Relaxed structures: P-3m1 TiSe2(0001) on Fm-3m Fe3Si(111)

4 cells of TiSe2(0001) on 3 of Fe3Si(111), with [2-1-10] along [1-21]; the film is strained by −3.1% and −3.1% in the plane and +2.2% along its normal. The learned potential PET-MAD placed the film on the substrate, for up to three pairs of terminations. DFT then relaxed up to 6 Å on each side of the interface, with the rest of the substrate held and the rest of the film rigid, and the same atoms of each slab alone.

The interface (36 Fe, 16 Se, 12 Si and 8 Ti atoms), relaxed in r2SCAN+rVV10:
72
Lattice="0 6.869 0 -5.9487 -3.4345 0 0 0 38.4" pbc="T T F"
Si -3.966 -2.29 7.62
Si -1.983 1.145 7.62
Si 0 4.579 7.62
Fe -1.983 -1.145 8.429
Fe -3.966 2.29 8.429
Fe 0 2.29 8.429
Fe -3.966 0 9.239
Fe 0 0 9.239
Fe -1.983 3.434 9.239
Fe -3.966 -2.29 10.048
Fe -1.983 1.145 10.048
Fe 0 4.579 10.048
Si -1.983 -1.145 10.858
Si -3.966 2.29 10.858
Si 0 2.29 10.858
Fe -3.966 0 11.667
Fe 0 0 11.667
Fe -1.983 3.434 11.667
Fe -3.966 -2.29 12.477
Fe -1.983 1.145 12.477
Fe 0 4.579 12.477
Fe -1.983 -1.145 13.286
Fe -3.966 2.29 13.286
Fe 0 2.29 13.286
Si -3.966 0 14.096
Si 0 0 14.096
Si -1.983 3.434 14.096
Fe -3.967 -2.288 14.828
Fe 0 4.582 14.941
Fe -1.984 1.148 14.952
Fe -5.924 -1.152 15.714
Fe -2.006 -1.158 15.713
Fe -3.972 2.322 15.715
Fe -0.057 -0.019 16.545
Fe -3.963 0.065 16.542
Fe -1.934 3.402 16.538
Si -3.964 -2.285 17.099
Si -0.003 4.586 17.42
Si -1.986 1.151 17.454
Fe -5.836 -1.198 18.232
Fe -2.093 -1.207 18.226
Fe -3.977 2.425 18.233
Fe -1.849 3.361 18.945
Fe -0.152 -0.067 18.96
Fe -3.958 0.168 18.953
Fe -3.966 -2.284 19.412
Fe -5.945 1.149 19.922
Fe -1.987 1.166 19.97
Se -0.933 -0.528 21.513
Se -3.97 1.109 21.52
Se -1.036 2.917 21.521
Se -3.961 -2.267 21.703
Ti -4.957 -0.548 23.226
Ti -1.979 1.166 23.165
Ti -4.955 2.878 23.225
Ti -1.973 4.606 23.226
Se -2.97 -0.536 24.741
Se -5.947 1.164 24.746
Se -0.013 1.158 24.742
Se -2.958 2.872 24.739
Se -3.958 -2.26 27.777
Se -0.984 -0.543 27.777
Se -3.958 1.174 27.777
Se -0.984 2.892 27.777
Ti -4.953 -0.554 29.339
Ti -1.979 1.163 29.339
Ti -4.953 2.88 29.339
Ti -1.979 4.598 29.339
Se -5.942 -2.262 30.9
Se -2.968 -0.545 30.9
Se -5.942 1.173 30.9
Se -2.968 2.89 30.9

The strained slab of P-3m1 TiSe2(0001) alone (16 Se and 8 Ti atoms), relaxed in r2SCAN+rVV10:
24
Lattice="0 6.869 0 -5.9487 -3.4345 0 0 0 22.4" pbc="T T F"
Se -3.828 -2.151 6.466
Se -0.859 -0.436 6.467
Se -3.837 1.284 6.467
Se -0.857 2.994 6.466
Ti -4.827 -0.431 8.039
Ti -1.843 1.29 8.038
Ti -4.823 2.994 8.039
Ti -1.859 4.727 8.039
Se -5.817 -2.144 9.601
Se -2.837 -0.434 9.601
Se -5.809 1.289 9.602
Se -2.839 3.005 9.601
Se -3.826 -2.138 12.678
Se -0.851 -0.42 12.678
Se -3.826 1.297 12.678
Se -0.851 3.014 12.678
Ti -4.82 -0.432 14.239
Ti -1.846 1.286 14.239
Ti -4.82 3.003 14.239
Ti -1.846 4.72 14.239
Se -5.81 -2.14 15.8
Se -2.835 -0.422 15.8
Se -5.81 1.295 15.8
Se -2.835 3.012 15.8

The interface (36 Fe, 16 Se, 12 Si and 8 Ti atoms), relaxed in r2SCAN+rVV10:
72
Lattice="0 6.869 0 -5.9487 -3.4345 0 0 0 38.4" pbc="T T F"
Fe -3.966 0 7.594
Fe 0 0 7.594
Fe -1.983 3.434 7.594
Si -3.966 -2.29 8.403
Si -1.983 1.145 8.403
Si 0 4.579 8.403
Fe -1.983 -1.145 9.213
Fe -3.966 2.29 9.213
Fe 0 2.29 9.213
Fe -3.966 0 10.022
Fe 0 0 10.022
Fe -1.983 3.434 10.022
Fe -3.966 -2.29 10.832
Fe -1.983 1.145 10.832
Fe 0 4.579 10.832
Si -1.983 -1.145 11.641
Si -3.966 2.29 11.641
Si 0 2.29 11.641
Fe -3.966 0 12.451
Fe 0 0 12.451
Fe -1.983 3.434 12.451
Fe -3.966 -2.29 13.26
Fe -1.983 1.145 13.26
Fe 0 4.579 13.26
Fe -1.983 -1.145 14.07
Fe -3.966 2.29 14.07
Fe 0 2.29 14.07
Si -5.944 -3.432 14.855
Si -3.962 0.007 14.938
Si -1.978 3.437 14.921
Fe -3.958 -2.28 15.68
Fe -5.944 1.153 15.691
Fe -1.974 1.152 15.693
Fe -5.934 -1.115 16.491
Fe -1.995 -1.142 16.493
Fe -3.938 2.29 16.489
Fe -5.937 -3.421 17.215
Fe -1.964 3.446 17.416
Fe -3.956 0.022 17.471
Si -1.888 1.136 18.099
Si -4.007 4.546 18.071
Si -0.003 4.681 18.094
Fe -2.052 -1.144 18.967
Fe -5.889 -1.044 18.974
Fe -3.887 2.272 18.962
Fe -5.938 -3.418 19.449
Fe -1.942 3.465 19.785
Fe -3.92 0.061 19.916
Se -2.794 -1.596 21.498
Se -5.888 0.042 21.518
Se -2.941 1.867 21.512
Se -5.834 -3.309 21.731
Ti -3.866 0.107 23.144
Ti -0.898 1.84 23.241
Ti -3.843 3.551 23.237
Ti -0.888 5.258 23.233
Se -4.851 -1.584 24.737
Se -1.906 0.102 24.735
Se -4.833 1.812 24.734
Se -1.878 3.551 24.768
Se -5.825 -3.302 27.782
Se -2.851 -1.585 27.782
Se -5.825 0.132 27.782
Se -2.851 1.85 27.782
Ti -3.845 0.121 29.343
Ti -0.871 1.838 29.343
Ti -3.845 3.556 29.343
Ti -0.871 5.273 29.343
Se -4.835 -1.587 30.904
Se -1.86 0.131 30.904
Se -4.835 1.848 30.904
Se -1.86 3.565 30.904
